Relaxed structures: Cd0.125Zn0.875O/ZnO on ZnO(0001)

Each layer is strained to the substrate's lattice, and an alloy is one quasirandom cell.

A superlattice of the two layers (Cd3O48Zn45), relaxed in r2SCAN:
96
Lattice="6.456 0 0 -3.228 5.5911 0 0 0 31.72" pbc="T T T"
O 0 1.772 0.643
O -1.721 4.749 0.638
O 1.721 4.749 0.638
O 3.228 1.886 0.726
Zn 1.609 0.959 1.365
Zn 4.847 0.959 1.365
Zn 3.228 3.755 1.357
Cd 0 3.762 1.453
O 3.228 3.747 3.339
O 1.608 0.942 3.354
O 4.848 0.942 3.354
O 0 3.738 3.618
Zn 3.228 1.882 3.993
Zn 0 1.835 4.082
Zn -1.653 4.689 4.07
Zn 1.654 4.69 4.07
O 3.228 1.891 5.963
O -1.642 4.677 6.033
O 1.642 4.677 6.033
O 0 1.865 6.059
Zn 0 3.759 6.624
Zn 1.641 0.95 6.657
Zn 4.816 0.951 6.658
Zn 3.228 3.72 6.7
O 1.734 0.908 8.605
O 4.722 0.908 8.606
O 0 3.869 8.596
O 3.228 3.718 8.678
Zn -1.625 4.685 9.291
Zn 1.626 4.685 9.291
Cd 0 1.88 9.418
Zn 3.228 1.876 9.389
O -1.728 4.748 11.263
O 1.728 4.747 11.264
O 3.228 1.868 11.389
O 0 1.779 11.575
Zn 3.228 3.745 12.013
Zn 1.643 0.921 12.104
Zn 4.813 0.921 12.104
Cd 0 3.835 12.168
O 3.228 3.701 14.018
O 1.628 0.885 14.085
O 4.828 0.885 14.085
O 0 3.697 14.328
Zn 3.228 1.846 14.728
Zn 0 1.788 14.759
Zn -1.657 4.634 14.788
Zn 1.657 4.634 14.788
O 0 1.81 16.736
O 3.228 1.834 16.705
O -1.631 4.63 16.752
O 1.631 4.63 16.752
Zn 0 3.687 17.339
Zn 1.621 0.903 17.383
Zn 4.834 0.903 17.383
Zn 3.228 3.683 17.397
O 0 3.692 19.324
O 1.617 0.899 19.352
O 4.839 0.899 19.352
O 3.228 3.69 19.361
Zn 0 1.833 19.985
Zn 3.228 1.827 20
Zn -1.607 4.622 19.986
Zn 1.607 4.622 19.986
O 0 1.838 21.956
O 3.228 1.835 21.968
O -1.613 4.631 21.957
O 1.612 4.631 21.957
Zn 1.611 0.903 22.599
Zn 4.845 0.903 22.599
Zn 0 3.7 22.6
Zn 3.228 3.702 22.598
O 1.611 0.924 24.568
O 4.845 0.924 24.568
O 0 3.721 24.569
O 3.228 3.723 24.568
Zn 0 1.859 25.21
Zn 3.228 1.858 25.198
Zn -1.614 4.653 25.209
Zn 1.613 4.653 25.209
O 0 1.882 27.18
O 3.228 1.88 27.162
O -1.612 4.674 27.18
O 1.612 4.674 27.18
Zn 1.62 0.952 27.809
Zn 4.836 0.952 27.809
Zn 0 3.744 27.826
Zn 3.228 3.738 27.81
O 1.627 0.961 29.775
O 4.829 0.961 29.775
O 0 3.75 29.804
O 3.228 3.731 29.776
Zn 0 1.87 30.411
Zn -1.628 4.688 30.406
Zn 1.628 4.688 30.406
Zn 3.228 1.883 30.46
